Relaxed structures from a DFT study of cyclo[C(C(C)(CH3))CHCHC(CH)CHCH] adsorbed on Ru(10-11)

They can include metastable forms and reference structures, such as a clean host or a free molecule. Learned potentials proposed many of the starting structures, and made any amorphous part.

A slab (C10H8Ru96), relaxed in rev-vdW-DF2 with the first 48 atoms held:
114
Lattice="12.7002 0 0 -2.2867 12.4927 0 0 0 22.5" pbc="T T F"
Ru -0.196 1.928 6
Ru 6.154 1.928 6
Ru 1.54 4.01 6
Ru 7.89 4.01 6
Ru 3.275 6.092 6
Ru 9.625 6.092 6
Ru -1.339 8.174 6
Ru 5.011 8.174 6
Ru 0.396 10.256 6
Ru 6.746 10.256 6
Ru 2.132 12.338 6
Ru 8.482 12.338 6
Ru 2.401 1.528 6.343
Ru 8.751 1.528 6.343
Ru 4.136 3.61 6.343
Ru 10.486 3.61 6.343
Ru -0.478 5.692 6.343
Ru 5.872 5.692 6.343
Ru 1.257 7.774 6.343
Ru 7.607 7.774 6.343
Ru 2.993 9.856 6.343
Ru 9.343 9.856 6.343
Ru -1.622 11.938 6.343
Ru 4.728 11.938 6.343
Ru 4.419 1.61 8.058
Ru 10.769 1.61 8.058
Ru -0.196 3.692 8.058
Ru 6.154 3.692 8.058
Ru 1.54 5.774 8.058
Ru 7.89 5.774 8.058
Ru 3.275 7.856 8.058
Ru 9.625 7.856 8.058
Ru -1.339 9.939 8.058
Ru 5.011 9.939 8.058
Ru 0.396 12.021 8.058
Ru 6.746 12.021 8.058
Ru 0.665 1.21 8.401
Ru 7.015 1.21 8.401
Ru 2.401 3.292 8.401
Ru 8.751 3.292 8.401
Ru 4.136 5.374 8.401
Ru 10.486 5.374 8.401
Ru -0.478 7.456 8.401
Ru 5.872 7.456 8.401
Ru 1.257 9.539 8.401
Ru 7.607 9.539 8.401
Ru 2.993 11.621 8.401
Ru 9.343 11.621 8.401
Ru 2.67 1.302 10.139
Ru 9.036 1.298 10.139
Ru 4.411 3.378 10.134
Ru 7.889 7.544 10.135
Ru 1.524 7.551 10.135
Ru 3.247 9.639 10.125
Ru 9.619 9.628 10.15
Ru -1.351 11.703 10.148
Ru 5.003 11.717 10.142
Ru 10.759 3.381 10.159
Ru -0.199 5.473 10.151
Ru 6.146 5.453 10.159
Ru 5.275 0.895 10.474
Ru 11.617 0.896 10.48
Ru 0.653 2.988 10.479
Ru 6.998 2.966 10.49
Ru 2.424 5.067 10.506
Ru 8.727 5.067 10.481
Ru 4.138 7.12 10.469
Ru 10.477 7.138 10.485
Ru -0.49 9.222 10.476
Ru 5.865 9.223 10.48
Ru 1.244 11.31 10.476
Ru 7.591 11.311 10.474
Ru 0.947 0.953 12.134
Ru 2.663 3.021 12.134
Ru 9.08 3.034 12.137
Ru 10.796 5.119 12.145
Ru 1.529 9.31 12.139
Ru 7.913 9.3 12.136
Ru 3.283 11.37 12.131
Ru 9.644 11.367 12.143
Ru 7.327 0.936 12.213
Ru -0.17 7.209 12.15
Ru 6.158 7.253 12.194
Ru 4.418 5.096 12.255
Ru 3.475 0.549 12.405
Ru 9.909 0.568 12.431
Ru 11.634 2.662 12.43
Ru 0.656 4.75 12.423
Ru 8.785 6.862 12.41
Ru 10.477 8.913 12.428
Ru 4.113 8.967 12.426
Ru -0.497 10.988 12.428
Ru 5.874 10.967 12.416
Ru 5.235 2.565 12.542
Ru 2.389 6.834 12.473
Ru 7.146 4.764 12.556
C 4.354 7.099 13.301
C 6.385 1.349 13.958
C 5.417 6.953 14.273
C 6.264 2.721 14.421
H 5.825 0.585 14.519
C 7.374 3.673 14.475
C 4.637 4.612 14.457
C 5.761 5.528 14.468
C 4.902 3.191 14.598
H 8.364 3.273 14.722
C 7.099 5.061 14.7
H 3.692 5 14.846
H 5.489 8.977 15.02
H 4.153 2.545 15.063
H 7.87 5.741 15.069
C 5.787 7.964 15.329
H 6.872 7.977 15.517
H 5.276 7.72 16.278

A slab (C10H8Ru96), relaxed in rev-vdW-DF2 with the first 48 atoms held:
114
Lattice="12.7002 0 0 -2.2867 12.4927 0 0 0 22.5" pbc="T T F"
Ru -0.196 1.928 6
Ru 6.154 1.928 6
Ru 1.54 4.01 6
Ru 7.89 4.01 6
Ru 3.275 6.092 6
Ru 9.625 6.092 6
Ru -1.339 8.174 6
Ru 5.011 8.174 6
Ru 0.396 10.256 6
Ru 6.746 10.256 6
Ru 2.132 12.338 6
Ru 8.482 12.338 6
Ru 2.401 1.528 6.343
Ru 8.751 1.528 6.343
Ru 4.136 3.61 6.343
Ru 10.486 3.61 6.343
Ru -0.478 5.692 6.343
Ru 5.872 5.692 6.343
Ru 1.257 7.774 6.343
Ru 7.607 7.774 6.343
Ru 2.993 9.856 6.343
Ru 9.343 9.856 6.343
Ru -1.622 11.938 6.343
Ru 4.728 11.938 6.343
Ru 4.419 1.61 8.058
Ru 10.769 1.61 8.058
Ru -0.196 3.692 8.058
Ru 6.154 3.692 8.058
Ru 1.54 5.774 8.058
Ru 7.89 5.774 8.058
Ru 3.275 7.856 8.058
Ru 9.625 7.856 8.058
Ru -1.339 9.939 8.058
Ru 5.011 9.939 8.058
Ru 0.396 12.021 8.058
Ru 6.746 12.021 8.058
Ru 0.665 1.21 8.401
Ru 7.015 1.21 8.401
Ru 2.401 3.292 8.401
Ru 8.751 3.292 8.401
Ru 4.136 5.374 8.401
Ru 10.486 5.374 8.401
Ru -0.478 7.456 8.401
Ru 5.872 7.456 8.401
Ru 1.257 9.539 8.401
Ru 7.607 9.539 8.401
Ru 2.993 11.621 8.401
Ru 9.343 11.621 8.401
Ru 2.664 1.308 10.137
Ru 9.033 1.296 10.131
Ru 4.402 3.381 10.131
Ru 10.757 3.379 10.147
Ru -0.203 5.442 10.11
Ru 6.151 5.46 10.147
Ru 9.605 9.642 10.116
Ru -1.36 11.719 10.13
Ru 1.516 7.538 10.16
Ru 7.894 7.545 10.15
Ru 3.268 9.631 10.151
Ru 5.01 11.712 10.157
Ru 5.257 0.889 10.484
Ru 11.621 0.895 10.476
Ru 0.669 2.976 10.481
Ru 7.004 2.969 10.484
Ru 2.39 5.082 10.471
Ru 8.75 5.057 10.477
Ru 4.124 7.148 10.473
Ru 10.507 7.158 10.5
Ru -0.486 9.237 10.508
Ru 5.849 9.23 10.471
Ru 1.26 11.315 10.505
Ru 7.591 11.3 10.471
Ru 0.933 0.992 12.132
Ru 9.052 3.041 12.14
Ru 2.688 3.071 12.135
Ru 4.451 5.132 12.135
Ru 10.786 5.107 12.143
Ru 6.187 7.197 12.131
Ru 1.565 9.286 12.13
Ru 7.932 9.269 12.14
Ru 9.611 11.364 12.129
Ru 7.321 0.942 12.229
Ru -0.175 7.202 12.254
Ru 3.296 11.352 12.27
Ru 9.886 0.576 12.418
Ru 5.33 2.718 12.437
Ru 11.614 2.656 12.427
Ru 0.652 4.744 12.412
Ru 7.019 4.756 12.421
Ru 2.425 6.772 12.431
Ru 8.737 6.81 12.425
Ru 4.195 8.864 12.423
Ru 5.915 10.955 12.427
Ru 10.459 8.858 12.517
Ru -0.537 11.002 12.501
Ru 3.584 0.599 12.554
C 5.58 0.795 13.359
C -0.689 8.355 13.871
C 0.144 9.548 14.172
C 1.615 9.487 14.245
C 2.375 10.743 14.296
C 4.645 0.767 14.456
C 1.623 11.997 14.489
C -0.524 10.746 14.65
H -1.113 7.801 14.73
H 2.045 8.604 14.735
C 0.204 11.961 14.726
H 3.32 10.701 14.853
H 1.986 0.366 15.088
H -1.535 10.679 15.053
H 4.925 2.794 15.152
C 4.486 1.843 15.493
H 3.43 2.025 15.742
H 5.006 1.539 16.42

A slab (C10H8Ru96), relaxed in rev-vdW-DF2 with the first 48 atoms held:
114
Lattice="12.7002 0 0 -2.2867 12.4927 0 0 0 22.5" pbc="T T F"
Ru -0.196 1.928 6
Ru 6.154 1.928 6
Ru 1.54 4.01 6
Ru 7.89 4.01 6
Ru 3.275 6.092 6
Ru 9.625 6.092 6
Ru -1.339 8.174 6
Ru 5.011 8.174 6
Ru 0.396 10.256 6
Ru 6.746 10.256 6
Ru 2.132 12.338 6
Ru 8.482 12.338 6
Ru 2.401 1.528 6.343
Ru 8.751 1.528 6.343
Ru 4.136 3.61 6.343
Ru 10.486 3.61 6.343
Ru -0.478 5.692 6.343
Ru 5.872 5.692 6.343
Ru 1.257 7.774 6.343
Ru 7.607 7.774 6.343
Ru 2.993 9.856 6.343
Ru 9.343 9.856 6.343
Ru -1.622 11.938 6.343
Ru 4.728 11.938 6.343
Ru 4.419 1.61 8.058
Ru 10.769 1.61 8.058
Ru -0.196 3.692 8.058
Ru 6.154 3.692 8.058
Ru 1.54 5.774 8.058
Ru 7.89 5.774 8.058
Ru 3.275 7.856 8.058
Ru 9.625 7.856 8.058
Ru -1.339 9.939 8.058
Ru 5.011 9.939 8.058
Ru 0.396 12.021 8.058
Ru 6.746 12.021 8.058
Ru 0.665 1.21 8.401
Ru 7.015 1.21 8.401
Ru 2.401 3.292 8.401
Ru 8.751 3.292 8.401
Ru 4.136 5.374 8.401
Ru 10.486 5.374 8.401
Ru -0.478 7.456 8.401
Ru 5.872 7.456 8.401
Ru 1.257 9.539 8.401
Ru 7.607 9.539 8.401
Ru 2.993 11.621 8.401
Ru 9.343 11.621 8.401
Ru 2.67 1.298 10.146
Ru 9.03 1.296 10.147
Ru 4.414 3.374 10.14
Ru 7.897 7.546 10.121
Ru 9.617 9.635 10.136
Ru -1.358 11.705 10.134
Ru 10.757 3.378 10.153
Ru -0.204 5.473 10.16
Ru 6.162 5.465 10.16
Ru 1.535 7.537 10.169
Ru 3.265 9.618 10.175
Ru 4.998 11.711 10.151
Ru 5.272 0.898 10.47
Ru 11.619 0.903 10.466
Ru 0.653 2.997 10.486
Ru 7.014 2.979 10.469
Ru 2.38 5.057 10.47
Ru 8.745 5.069 10.47
Ru 4.12 7.156 10.458
Ru 10.506 7.152 10.489
Ru -0.451 9.206 10.512
Ru 5.852 9.215 10.487
Ru 1.244 11.289 10.491
Ru 7.589 11.306 10.467
Ru 0.963 0.956 12.137
Ru 7.323 0.966 12.137
Ru 2.71 3.032 12.131
Ru 9.055 3.029 12.137
Ru 4.472 5.094 12.139
Ru 10.756 5.112 12.139
Ru 7.897 9.289 12.129
Ru 3.303 11.421 12.132
Ru 9.603 11.402 12.121
Ru -0.213 7.202 12.216
Ru 6.193 7.175 12.216
Ru 1.567 9.339 12.239
Ru 3.531 0.599 12.42
Ru 9.885 0.582 12.43
Ru 5.279 2.647 12.419
Ru 11.615 2.652 12.425
Ru 0.639 4.67 12.422
Ru 7.046 4.701 12.434
Ru 8.729 6.824 12.418
Ru 5.871 11.009 12.42
Ru 4.222 8.935 12.501
Ru 10.38 8.875 12.482
Ru -0.503 11.078 12.475
Ru 2.436 6.705 12.578
C 4.524 7.057 13.369
C -1.106 9.691 13.914
C 0.086 8.867 14.183
C 3.711 6.541 14.424
C -0.012 7.429 14.377
C 2.56 8.783 14.441
C 1.351 9.543 14.384
C 1.208 6.677 14.59
C 2.485 7.339 14.601
H 1.338 10.588 14.7
H -0.952 7.037 14.777
H 3.475 9.284 14.792
H -1.634 10.139 14.775
H 4.892 4.817 14.972
H 1.134 5.657 14.98
C 4.043 5.402 15.348
H 3.19 4.722 15.49
H 4.309 5.819 16.335

A slab (C10H8Ru96), relaxed in rev-vdW-DF2 with the first 48 atoms held:
114
Lattice="12.7002 0 0 -2.2867 12.4927 0 0 0 22.5" pbc="T T F"
Ru -0.196 1.928 6
Ru 6.154 1.928 6
Ru 1.54 4.01 6
Ru 7.89 4.01 6
Ru 3.275 6.092 6
Ru 9.625 6.092 6
Ru -1.339 8.174 6
Ru 5.011 8.174 6
Ru 0.396 10.256 6
Ru 6.746 10.256 6
Ru 2.132 12.338 6
Ru 8.482 12.338 6
Ru 2.401 1.528 6.343
Ru 8.751 1.528 6.343
Ru 4.136 3.61 6.343
Ru 10.486 3.61 6.343
Ru -0.478 5.692 6.343
Ru 5.872 5.692 6.343
Ru 1.257 7.774 6.343
Ru 7.607 7.774 6.343
Ru 2.993 9.856 6.343
Ru 9.343 9.856 6.343
Ru -1.622 11.938 6.343
Ru 4.728 11.938 6.343
Ru 4.419 1.61 8.058
Ru 10.769 1.61 8.058
Ru -0.196 3.692 8.058
Ru 6.154 3.692 8.058
Ru 1.54 5.774 8.058
Ru 7.89 5.774 8.058
Ru 3.275 7.856 8.058
Ru 9.625 7.856 8.058
Ru -1.339 9.939 8.058
Ru 5.011 9.939 8.058
Ru 0.396 12.021 8.058
Ru 6.746 12.021 8.058
Ru 0.665 1.21 8.401
Ru 7.015 1.21 8.401
Ru 2.401 3.292 8.401
Ru 8.751 3.292 8.401
Ru 4.136 5.374 8.401
Ru 10.486 5.374 8.401
Ru -0.478 7.456 8.401
Ru 5.872 7.456 8.401
Ru 1.257 9.539 8.401
Ru 7.607 9.539 8.401
Ru 2.993 11.621 8.401
Ru 9.343 11.621 8.401
Ru 4.414 3.382 10.134
Ru -0.198 5.456 10.145
Ru 1.529 7.546 10.137
Ru 3.25 9.643 10.087
Ru -1.341 11.714 10.148
Ru 4.996 11.704 10.148
Ru 2.686 1.303 10.151
Ru 9.024 1.292 10.155
Ru 10.765 3.375 10.156
Ru 6.148 5.463 10.159
Ru 7.891 7.55 10.19
Ru 9.623 9.632 10.158
Ru 5.277 0.913 10.473
Ru 11.623 0.898 10.48
Ru 0.666 2.971 10.481
Ru 7.011 3 10.484
Ru 2.402 5.066 10.483
Ru 8.733 5.072 10.469
Ru 4.145 7.156 10.468
Ru 10.478 7.16 10.46
Ru -0.488 9.224 10.458
Ru 5.872 9.205 10.525
Ru 1.26 11.314 10.467
Ru 7.598 11.273 10.504
Ru 0.982 0.964 12.143
Ru 7.309 0.96 12.147
Ru 2.701 3.045 12.143
Ru 9.063 3.032 12.136
Ru 10.809 5.087 12.12
Ru -0.155 7.193 12.119
Ru 1.554 9.294 12.115
Ru 3.278 11.376 12.13
Ru 9.673 11.408 12.138
Ru 4.413 5.143 12.212
Ru 6.155 7.181 12.271
Ru 7.929 9.326 12.255
Ru 3.556 0.596 12.431
Ru 9.885 0.585 12.429
Ru 11.618 2.64 12.433
Ru 5.265 2.678 12.415
Ru 0.653 4.724 12.42
Ru 7.031 4.674 12.427
Ru -0.456 11.015 12.419
Ru 5.834 11.018 12.432
Ru 2.337 6.759 12.462
Ru 4.107 8.92 12.475
Ru 10.631 8.993 12.474
Ru 8.838 6.77 12.551
C 4.152 6.969 13.351
C 10.294 7.66 13.963
C 6.86 9.172 14.35
C 4.591 7.917 14.353
C 6.081 7.935 14.363
C 8.279 9.111 14.412
C 6.743 6.679 14.534
H 10.984 6.957 14.452
C 8.942 7.803 14.458
C 8.179 6.594 14.653
H 6.345 10.098 14.656
H 8.851 9.972 14.767
H 6.133 5.828 14.851
H 8.641 5.708 15.093
H 2.721 8.325 15.352
C 3.799 8.355 15.559
H 4.066 9.379 15.864
H 4.01 7.681 16.41
